Relaxed structures from a DFT study of Si on an outer site of N in free-standing monolayer MoSi2N4

They can include metastable forms and reference structures, such as a clean host or a free molecule. Learned potentials proposed many of the starting structures, and made any amorphous part.

A slab (Mo36N143Si73, charge -2, net moment 1 μB), relaxed in r2SCAN+rVV10:
252
Lattice="17.3378 0 0 -8.6689 15.015 0 0 0 23" pbc="T T F"
N 1.445 0.835 7.525
N 4.326 0.836 7.507
N 7.218 0.835 7.482
N 10.114 0.834 7.472
N 13.009 0.835 7.482
N 15.901 0.836 7.507
N 0.003 3.329 7.507
N 2.887 3.33 7.507
N 5.775 3.335 7.482
N 8.667 3.335 7.466
N 11.56 3.336 7.466
N 14.453 3.335 7.482
N -1.442 5.834 7.482
N 1.445 5.831 7.492
N 4.332 5.834 7.482
N 7.222 5.839 7.466
N 10.114 5.84 7.462
N 13.005 5.839 7.466
N -2.889 8.343 7.472
N 0 8.339 7.481
N 2.889 8.339 7.481
N 5.778 8.343 7.472
N 8.668 8.344 7.466
N 11.559 8.344 7.466
N -4.338 10.849 7.482
N -1.447 10.847 7.481
N 1.445 10.845 7.481
N 4.337 10.846 7.481
N 7.227 10.85 7.482
N 10.114 10.85 7.482
N -0.003 13.348 7.481
N 2.892 13.348 7.481
N -5.785 13.353 7.507
N -2.897 13.351 7.492
N 5.787 13.351 7.492
N 8.674 13.353 7.507
Si 0.003 1.667 8.037
Si 2.887 1.667 8.037
Si 5.774 1.669 8.003
Si 8.667 1.668 7.983
Si 11.56 1.668 7.983
Si 14.453 1.669 8.003
Si -1.443 4.167 8.003
Si 1.445 4.165 8.018
Si 4.332 4.167 8.003
Si 7.222 4.17 7.98
Si 10.114 4.171 7.974
Si 13.005 4.17 7.98
Si -2.888 6.673 7.983
Si 0.001 6.67 7.996
Si 2.889 6.67 7.996
Si 5.778 6.673 7.983
Si 8.668 6.674 7.974
Si 11.559 6.674 7.974
Si -4.335 9.178 7.983
Si -1.445 9.176 7.988
Si 1.445 9.175 7.992
Si 4.335 9.176 7.989
Si 7.224 9.178 7.983
Si 10.114 9.178 7.98
Si -5.782 11.683 8.003
Si -2.893 11.681 7.996
Si -0.001 11.679 7.992
Si 2.891 11.68 7.992
Si 5.782 11.681 7.996
Si 8.671 11.683 8.003
Si -7.224 14.184 8.037
Si -4.34 14.184 8.019
Si -1.449 14.183 7.996
Si 1.445 14.182 7.989
Si 4.338 14.183 7.996
Si 7.229 14.184 8.019
N 5.77 1.671 9.729
N 8.668 1.666 9.709
N 11.56 1.667 9.709
N 14.455 1.671 9.729
N -1.44 4.164 9.729
N 1.444 4.161 9.745
N 4.33 4.162 9.729
N 7.226 4.172 9.705
N 10.113 4.172 9.7
N 13.003 4.17 9.706
N -2.889 6.676 9.709
N 0.001 6.669 9.723
N 2.89 6.671 9.722
N 5.777 6.675 9.709
N 8.668 6.673 9.7
N 11.56 6.674 9.7
N -4.334 9.176 9.709
N -1.442 9.177 9.716
N 1.444 9.176 9.719
N 4.333 9.175 9.716
N 7.224 9.178 9.709
N 10.113 9.177 9.706
N -5.783 11.686 9.729
N -2.893 11.683 9.723
N -0.002 11.678 9.719
N 2.892 11.679 9.719
N 5.78 11.683 9.723
N 8.673 11.684 9.729
N -4.345 14.185 9.745
N -1.447 14.182 9.722
N 1.444 14.182 9.716
N 4.337 14.18 9.722
N 7.235 14.187 9.746
N 0.006 1.664 9.767
N 2.884 1.665 9.767
N -7.225 14.19 9.767
Mo 10.114 2.505 10.948
Mo 8.671 5.006 10.944
Mo 11.557 5.006 10.944
Mo -4.336 7.507 10.948
Mo 7.225 7.507 10.948
Mo 10.114 7.506 10.944
Mo 0.004 0.003 11.019
Mo 2.886 0.003 11.019
Mo 5.78 0.002 10.974
Mo 8.669 0.001 10.959
Mo 11.558 0.001 10.959
Mo 14.448 0.002 10.974
Mo -1.442 2.501 10.993
Mo 1.445 2.499 11.019
Mo 4.331 2.501 10.993
Mo 7.227 2.506 10.953
Mo 13 2.506 10.953
Mo -0.001 5.005 10.974
Mo 2.891 5.005 10.974
Mo 5.784 5.006 10.953
Mo 14.444 5.007 10.953
Mo -1.446 7.508 10.959
Mo 1.445 7.507 10.965
Mo 4.335 7.508 10.959
Mo -2.89 10.01 10.959
Mo 0 10.01 10.961
Mo 2.89 10.01 10.961
Mo 5.78 10.01 10.959
Mo 8.67 10.006 10.953
Mo 11.558 10.006 10.953
Mo -7.224 12.516 10.993
Mo -4.336 12.512 10.974
Mo -1.445 12.513 10.965
Mo 1.445 12.513 10.961
Mo 4.335 12.513 10.965
Mo 7.225 12.512 10.974
N 5.801 1.678 12.205
N 8.674 1.672 12.194
N 11.554 1.674 12.194
N 14.424 1.678 12.205
N -1.462 4.187 12.205
N 1.444 4.186 12.226
N 4.352 4.186 12.205
N 7.234 4.177 12.192
N 10.113 4.175 12.187
N 12.994 4.175 12.192
N -2.898 6.678 12.194
N -0.004 6.677 12.208
N 2.895 6.679 12.209
N 5.786 6.678 12.194
N 8.671 6.671 12.187
N 11.558 6.673 12.187
N -4.336 9.167 12.194
N -1.445 9.176 12.202
N 1.444 9.179 12.205
N 4.335 9.174 12.202
N 7.227 9.169 12.194
N 10.113 9.167 12.192
N -5.774 11.655 12.205
N -2.888 11.675 12.209
N 0 11.677 12.205
N 2.89 11.678 12.205
N 5.776 11.675 12.209
N 8.664 11.654 12.205
N -4.323 14.173 12.226
N -1.438 14.182 12.209
N 1.444 14.184 12.202
N 4.328 14.18 12.209
N 7.213 14.174 12.225
N 0.003 1.666 12.284
N 2.888 1.667 12.284
N -7.225 14.186 12.284
Si 5.815 1.673 13.933
Si 8.68 1.671 13.924
Si 11.548 1.671 13.924
Si 14.412 1.673 13.934
Si -1.466 4.2 13.934
Si 4.356 4.2 13.933
Si 7.233 4.176 13.923
Si 10.114 4.174 13.917
Si 12.995 4.176 13.922
Si -2.897 6.682 13.924
Si -0.002 6.679 13.941
Si 2.892 6.68 13.941
Si 5.786 6.682 13.924
Si 8.671 6.672 13.917
Si 11.556 6.672 13.917
Si -4.331 9.166 13.924
Si -1.444 9.177 13.933
Si 1.445 9.178 13.936
Si 4.333 9.177 13.933
Si 7.22 9.166 13.924
Si 10.114 9.166 13.922
Si -5.765 11.646 13.934
Si 8.654 11.646 13.934
Si -2.886 11.674 13.941
Si 0.001 11.678 13.936
Si 2.888 11.678 13.936
Si 5.775 11.674 13.941
Si -1.439 14.18 13.941
Si 1.445 14.18 13.933
Si 4.328 14.18 13.941
Si 1.445 4.181 13.963
Si -4.326 14.176 13.963
Si 7.216 14.176 13.963
Si -0.029 1.685 14.069
Si 2.919 1.686 14.068
Si -7.224 14.148 14.069
N 4.427 0.828 14.446
N 7.256 0.836 14.44
N 10.114 0.834 14.435
N 12.971 0.835 14.44
N 15.8 0.828 14.446
N 5.799 3.349 14.433
N 8.676 3.341 14.428
N 11.551 3.341 14.428
N 14.428 3.349 14.433
N -0.04 3.42 14.446
N 2.93 3.42 14.446
N 7.231 5.844 14.428
N 10.114 5.84 14.425
N 12.997 5.844 14.428
N -1.462 5.867 14.44
N 4.351 5.867 14.44
N -2.889 8.342 14.435
N -0.001 8.349 14.443
N 2.89 8.349 14.443
N 5.779 8.342 14.435
N 8.668 8.334 14.428
N 11.559 8.334 14.428
N -4.319 10.816 14.44
N -1.439 10.841 14.443
N 1.445 10.845 14.443
N 4.329 10.84 14.443
N 7.209 10.816 14.44
N 10.114 10.821 14.433
N -5.727 13.27 14.446
N 0.007 13.344 14.443
N 2.883 13.344 14.443
N 8.617 13.27 14.446
N 1.445 5.864 14.45
N -2.869 13.335 14.451
N 5.759 13.335 14.45
Si 1.445 0.835 15.538

A slab (Mo36N143Si73, net moment 1 μB), relaxed in rev-vdW-DF2:
252
Lattice="17.4158 0 0 -8.7079 15.0825 0 0 0 23" pbc="T T F"
N 10.159 0.837 7.447
N 8.706 3.35 7.442
N 11.612 3.35 7.442
N 7.255 5.865 7.442
N 10.159 5.865 7.438
N 13.064 5.865 7.442
N -2.902 8.38 7.447
N 5.804 8.38 7.447
N 8.707 8.381 7.442
N 11.611 8.381 7.442
N 1.451 0.838 7.497
N 4.347 0.839 7.48
N 7.251 0.838 7.457
N 13.067 0.838 7.457
N 15.972 0.839 7.479
N 0.003 3.345 7.48
N 2.9 3.345 7.479
N 5.801 3.349 7.457
N 14.517 3.349 7.457
N -1.449 5.86 7.457
N 1.451 5.857 7.466
N 4.351 5.86 7.457
N 0 8.376 7.455
N 2.902 8.376 7.455
N -4.357 10.897 7.457
N -1.454 10.895 7.455
N 1.451 10.893 7.455
N 4.356 10.895 7.455
N 7.259 10.897 7.457
N 10.159 10.897 7.456
N -5.81 13.412 7.48
N -2.909 13.411 7.466
N -0.003 13.408 7.455
N 2.905 13.408 7.455
N 5.812 13.41 7.466
N 8.713 13.412 7.479
Si 8.706 1.675 7.947
Si 11.612 1.675 7.947
Si 7.255 4.188 7.944
Si 10.159 4.189 7.939
Si 13.063 4.188 7.944
Si -2.901 6.702 7.947
Si 5.804 6.702 7.947
Si 8.707 6.703 7.939
Si 11.611 6.704 7.939
Si -4.354 9.219 7.947
Si 7.257 9.218 7.947
Si 10.159 9.219 7.944
Si 0.002 1.674 7.998
Si 2.9 1.674 7.998
Si 5.801 1.676 7.966
Si 14.517 1.676 7.966
Si -1.449 4.186 7.966
Si 1.451 4.184 7.981
Si 4.352 4.186 7.966
Si 0.001 6.7 7.959
Si 2.902 6.7 7.959
Si -1.451 9.217 7.952
Si 1.451 9.216 7.955
Si 4.354 9.217 7.952
Si -5.808 11.735 7.966
Si -2.905 11.733 7.96
Si -0.001 11.731 7.955
Si 2.904 11.731 7.955
Si 5.808 11.733 7.959
Si 8.71 11.734 7.966
Si -7.257 14.247 7.998
Si -4.359 14.247 7.981
Si -1.455 14.246 7.96
Si 1.451 14.245 7.952
Si 4.357 14.246 7.959
Si 7.261 14.247 7.981
N 0.006 1.672 9.744
N 2.897 1.672 9.744
N 5.798 1.676 9.709
N 8.708 1.674 9.69
N 11.611 1.674 9.69
N 14.521 1.676 9.709
N -1.448 4.183 9.709
N 1.451 4.181 9.724
N 4.351 4.183 9.709
N 7.257 4.19 9.687
N 10.159 4.189 9.682
N 13.062 4.19 9.687
N -2.901 6.704 9.69
N 0.001 6.701 9.703
N 2.901 6.701 9.703
N 5.803 6.704 9.69
N 8.708 6.703 9.682
N 11.611 6.703 9.682
N -4.352 9.218 9.69
N -1.45 9.218 9.696
N 1.451 9.217 9.699
N 4.353 9.218 9.696
N 7.255 9.218 9.69
N 10.159 9.216 9.687
N -5.81 11.737 9.709
N -2.904 11.733 9.703
N -0.001 11.731 9.699
N 2.903 11.731 9.699
N 5.806 11.733 9.703
N 8.712 11.737 9.709
N -4.362 14.249 9.724
N -1.454 14.244 9.703
N 1.451 14.243 9.696
N 4.356 14.244 9.703
N 7.264 14.249 9.724
N -7.257 14.251 9.744
Mo 8.709 0 10.939
Mo 11.61 0 10.939
Mo 7.26 2.516 10.934
Mo 10.159 2.514 10.929
Mo 13.059 2.516 10.934
Mo 5.809 5.029 10.933
Mo 8.71 5.028 10.926
Mo 11.609 5.028 10.926
Mo 14.509 5.029 10.934
Mo -4.355 7.541 10.929
Mo -1.452 7.542 10.939
Mo 1.451 7.542 10.945
Mo 4.354 7.542 10.939
Mo 7.257 7.541 10.929
Mo 10.159 7.539 10.926
Mo -2.902 10.054 10.939
Mo 0 10.055 10.942
Mo 2.902 10.055 10.942
Mo 5.805 10.054 10.939
Mo 8.709 10.05 10.933
Mo 11.61 10.051 10.934
Mo -1.451 12.569 10.945
Mo 1.451 12.568 10.942
Mo 4.354 12.569 10.945
Mo 0.003 0.002 10.994
Mo 2.899 0.002 10.994
Mo 5.807 0.001 10.953
Mo 14.512 0 10.953
Mo -1.449 2.512 10.971
Mo 1.451 2.51 10.994
Mo 4.351 2.512 10.971
Mo -0.001 5.028 10.953
Mo 2.904 5.028 10.953
Mo -7.257 12.572 10.971
Mo -4.354 12.567 10.953
Mo 7.256 12.567 10.953
N 5.827 1.683 12.184
N 8.714 1.68 12.175
N 11.605 1.68 12.175
N 14.492 1.683 12.184
N -1.468 4.205 12.184
N 1.451 4.203 12.203
N 4.371 4.205 12.184
N 7.265 4.194 12.173
N 10.159 4.192 12.169
N 13.054 4.194 12.173
N -2.909 6.706 12.175
N -0.003 6.708 12.189
N 2.906 6.708 12.189
N 5.812 6.706 12.175
N 8.71 6.702 12.169
N 11.609 6.702 12.169
N -4.355 9.21 12.175
N -1.452 9.217 12.183
N 1.451 9.219 12.186
N 4.355 9.217 12.183
N 7.258 9.21 12.175
N 10.159 9.207 12.173
N -5.801 11.709 12.184
N -2.9 11.726 12.189
N 0.001 11.73 12.186
N 2.901 11.73 12.186
N 5.802 11.725 12.188
N 8.703 11.708 12.184
N -4.343 14.238 12.203
N -1.446 14.245 12.189
N 1.451 14.245 12.183
N 4.348 14.245 12.189
N 7.245 14.237 12.203
N 0.004 1.673 12.256
N 2.898 1.673 12.256
N -7.257 14.25 12.256
Si 5.838 1.679 13.93
Si 8.718 1.678 13.921
Si 11.6 1.678 13.921
Si 14.481 1.679 13.93
Si -1.471 4.216 13.93
Si 4.373 4.216 13.93
Si 7.265 4.194 13.92
Si 10.159 4.192 13.915
Si 13.054 4.194 13.92
Si -2.909 6.711 13.921
Si -0.002 6.708 13.937
Si 2.905 6.708 13.937
Si 5.812 6.711 13.921
Si 8.71 6.702 13.914
Si 11.609 6.702 13.914
Si -4.351 9.207 13.921
Si -1.45 9.218 13.93
Si 1.451 9.219 13.933
Si 4.353 9.218 13.93
Si 7.253 9.207 13.921
Si 10.159 9.207 13.92
Si -5.792 11.701 13.93
Si -2.899 11.727 13.938
Si 0.001 11.73 13.933
Si 2.901 11.73 13.933
Si 5.802 11.727 13.937
Si 8.695 11.7 13.929
Si -1.446 14.244 13.938
Si 1.451 14.244 13.93
Si 4.349 14.244 13.937
Si 1.452 4.197 13.957
Si -4.348 14.241 13.958
Si 7.25 14.241 13.957
Si -0.014 1.684 14.062
Si 2.917 1.684 14.063
Si -7.257 14.227 14.062
N 4.44 0.832 14.431
N 7.287 0.839 14.427
N 10.159 0.838 14.423
N 13.032 0.839 14.427
N 15.879 0.832 14.431
N -0.038 3.429 14.431
N 2.941 3.429 14.431
N 5.824 3.362 14.42
N 8.715 3.355 14.416
N 11.604 3.355 14.416
N 14.495 3.362 14.42
N -1.467 5.891 14.426
N 1.451 5.887 14.436
N 4.37 5.891 14.426
N 7.263 5.869 14.416
N 10.159 5.865 14.413
N 13.056 5.869 14.416
N -2.902 8.379 14.422
N -0.001 8.385 14.43
N 2.903 8.386 14.43
N 5.805 8.379 14.422
N 8.708 8.371 14.415
N 11.611 8.371 14.416
N -4.34 10.866 14.427
N -1.446 10.889 14.43
N 1.451 10.893 14.431
N 4.348 10.889 14.43
N 7.242 10.866 14.426
N 10.159 10.871 14.419
N -5.757 13.335 14.431
N 8.66 13.334 14.431
N -2.884 13.396 14.436
N 0.006 13.404 14.43
N 2.897 13.404 14.43
N 5.786 13.396 14.436
Si 1.452 0.837 15.562

A slab (Mo36N143Si73, charge -1), relaxed in rev-vdW-DF2:
252
Lattice="17.4158 0 0 -8.7079 15.0825 0 0 0 23" pbc="T T F"
N 10.159 0.837 7.447
N 8.707 3.35 7.442
N 11.612 3.35 7.442
N 7.255 5.865 7.441
N 10.159 5.865 7.437
N 13.064 5.865 7.442
N -2.901 8.38 7.447
N 5.804 8.38 7.447
N 8.707 8.381 7.441
N 11.611 8.381 7.441
N 1.451 0.838 7.497
N 4.347 0.839 7.48
N 7.251 0.838 7.457
N 13.067 0.838 7.457
N 15.972 0.839 7.48
N 0.003 3.345 7.48
N 2.9 3.345 7.48
N 5.801 3.349 7.456
N 14.517 3.349 7.456
N -1.449 5.86 7.457
N 1.451 5.857 7.466
N 4.351 5.86 7.457
N 0.001 8.376 7.455
N 2.902 8.376 7.455
N -4.357 10.897 7.457
N -1.453 10.895 7.455
N 1.451 10.893 7.456
N 4.356 10.895 7.455
N 7.26 10.897 7.457
N 10.159 10.898 7.456
N -5.81 13.412 7.48
N -2.909 13.411 7.466
N -0.003 13.408 7.455
N 2.905 13.408 7.455
N 5.812 13.411 7.467
N 8.713 13.412 7.48
Si 10.159 4.189 7.946
Si 8.707 6.704 7.946
Si 11.611 6.704 7.946
Si 0.003 1.674 8.007
Si 2.9 1.674 8.007
Si 5.801 1.676 7.974
Si 8.706 1.675 7.955
Si 11.612 1.675 7.955
Si 14.518 1.676 7.974
Si -1.449 4.186 7.974
Si 1.451 4.184 7.989
Si 4.352 4.186 7.974
Si 7.255 4.188 7.952
Si 13.064 4.188 7.952
Si -2.901 6.702 7.955
Si 0.001 6.7 7.967
Si 2.902 6.7 7.967
Si 5.804 6.702 7.954
Si -4.354 9.219 7.955
Si -1.451 9.217 7.96
Si 1.451 9.216 7.963
Si 4.354 9.217 7.96
Si 7.257 9.219 7.954
Si 10.159 9.219 7.952
Si -5.807 11.735 7.974
Si -2.905 11.733 7.967
Si -0.001 11.732 7.963
Si 2.904 11.731 7.963
Si 5.808 11.733 7.967
Si 8.71 11.735 7.974
Si -7.257 14.247 8.007
Si -4.359 14.247 7.989
Si -1.455 14.246 7.967
Si 1.451 14.245 7.96
Si 4.358 14.246 7.967
Si 7.262 14.247 7.989
N 0.006 1.672 9.749
N 2.897 1.672 9.749
N 5.798 1.676 9.713
N 8.708 1.674 9.694
N 11.611 1.674 9.694
N 14.521 1.676 9.713
N -1.448 4.183 9.713
N 1.451 4.18 9.728
N 4.351 4.182 9.713
N 7.257 4.189 9.691
N 10.159 4.189 9.686
N 13.062 4.189 9.691
N -2.901 6.704 9.694
N 0.001 6.701 9.707
N 2.901 6.701 9.707
N 5.803 6.704 9.694
N 8.708 6.703 9.686
N 11.611 6.703 9.686
N -4.352 9.218 9.694
N -1.45 9.218 9.7
N 1.451 9.216 9.704
N 4.353 9.218 9.7
N 7.255 9.218 9.694
N 10.159 9.216 9.69
N -5.81 11.737 9.713
N -2.904 11.733 9.707
N -0.001 11.731 9.704
N 2.903 11.731 9.704
N 5.807 11.733 9.707
N 8.713 11.737 9.713
N -4.362 14.249 9.729
N -1.454 14.245 9.707
N 1.451 14.243 9.701
N 4.357 14.245 9.707
N 7.265 14.249 9.729
N -7.257 14.252 9.749
Mo 8.708 0 10.946
Mo 11.61 0 10.946
Mo 7.26 2.517 10.94
Mo 10.159 2.515 10.935
Mo 13.059 2.516 10.94
Mo 5.809 5.029 10.94
Mo 8.71 5.028 10.932
Mo 11.609 5.028 10.932
Mo 14.509 5.029 10.94
Mo -4.355 7.541 10.935
Mo -1.452 7.541 10.946
Mo 4.355 7.541 10.946
Mo 7.258 7.54 10.935
Mo 10.159 7.539 10.932
Mo -2.903 10.054 10.946
Mo 0 10.055 10.949
Mo 2.903 10.055 10.949
Mo 5.805 10.054 10.946
Mo 8.709 10.05 10.94
Mo 11.61 10.051 10.94
Mo 1.451 12.569 10.949
Mo 0.003 0.002 11.002
Mo 2.899 0.002 11.002
Mo 5.806 0.001 10.96
Mo 14.512 0.001 10.96
Mo -1.448 2.512 10.978
Mo 1.451 2.51 11.002
Mo 4.351 2.512 10.978
Mo -0.001 5.028 10.96
Mo 2.904 5.028 10.96
Mo 1.451 7.541 10.952
Mo -7.257 12.572 10.978
Mo -4.354 12.567 10.96
Mo -1.451 12.569 10.952
Mo 4.354 12.569 10.952
Mo 7.257 12.567 10.96
N 5.827 1.683 12.194
N 8.714 1.68 12.185
N 11.605 1.68 12.185
N 14.492 1.683 12.194
N -1.469 4.205 12.194
N 1.451 4.203 12.214
N 4.371 4.205 12.194
N 7.265 4.194 12.182
N 10.159 4.192 12.178
N 13.054 4.194 12.182
N -2.909 6.706 12.184
N -0.003 6.708 12.198
N 2.906 6.708 12.198
N 5.812 6.706 12.184
N 8.71 6.702 12.178
N 11.608 6.702 12.178
N -4.355 9.21 12.184
N -1.452 9.217 12.192
N 1.451 9.218 12.195
N 4.355 9.216 12.192
N 7.258 9.209 12.184
N 10.159 9.207 12.182
N -5.801 11.708 12.194
N -2.9 11.726 12.198
N 0.001 11.73 12.196
N 2.901 11.73 12.196
N 5.803 11.725 12.198
N 8.704 11.707 12.194
N -4.342 14.238 12.214
N -1.446 14.245 12.199
N 1.451 14.246 12.193
N 4.348 14.245 12.199
N 7.245 14.238 12.214
N 0.004 1.674 12.268
N 2.899 1.674 12.268
N -7.257 14.248 12.268
Si 5.839 1.679 13.936
Si 8.718 1.678 13.927
Si 11.6 1.678 13.927
Si 14.48 1.679 13.936
Si -1.471 4.216 13.936
Si 4.373 4.217 13.936
Si 7.265 4.194 13.925
Si 10.159 4.192 13.92
Si 13.054 4.194 13.926
Si -2.909 6.711 13.927
Si -0.002 6.708 13.943
Si 2.905 6.708 13.943
Si 5.812 6.711 13.927
Si 8.71 6.702 13.92
Si 11.609 6.702 13.92
Si -4.35 9.207 13.927
Si -1.45 9.218 13.936
Si 1.451 9.218 13.939
Si 4.353 9.218 13.936
Si 7.253 9.207 13.927
Si 10.159 9.207 13.925
Si -5.792 11.7 13.936
Si -2.899 11.726 13.944
Si 0.001 11.73 13.939
Si 2.901 11.73 13.939
Si 5.802 11.726 13.943
Si 8.694 11.699 13.935
Si -1.446 14.244 13.944
Si 1.451 14.244 13.936
Si 4.349 14.244 13.944
Si 1.451 4.197 13.964
Si -4.347 14.241 13.964
Si 7.25 14.24 13.964
Si -0.017 1.686 14.068
Si 2.921 1.686 14.068
Si -7.257 14.223 14.068
N 4.442 0.832 14.445
N 7.288 0.839 14.44
N 10.159 0.838 14.436
N 13.031 0.839 14.44
N 15.877 0.832 14.446
N -0.038 3.431 14.445
N 2.942 3.431 14.445
N 5.825 3.363 14.433
N 8.715 3.355 14.429
N 11.604 3.355 14.429
N 14.494 3.362 14.433
N -1.468 5.891 14.44
N 1.452 5.887 14.45
N 4.37 5.892 14.44
N 7.263 5.869 14.429
N 10.159 5.865 14.426
N 13.056 5.869 14.429
N -2.902 8.379 14.436
N -0.001 8.386 14.443
N 2.903 8.386 14.443
N 5.805 8.379 14.435
N 8.708 8.371 14.429
N 11.611 8.371 14.429
N -4.339 10.865 14.44
N -1.446 10.889 14.443
N 1.451 10.893 14.444
N 4.348 10.889 14.443
N 7.242 10.865 14.44
N 10.159 10.871 14.433
N -5.756 13.333 14.446
N 8.659 13.333 14.445
N 0.006 13.404 14.443
N 2.896 13.404 14.443
N -2.883 13.395 14.45
N 5.786 13.395 14.45
Si 1.452 0.836 15.563
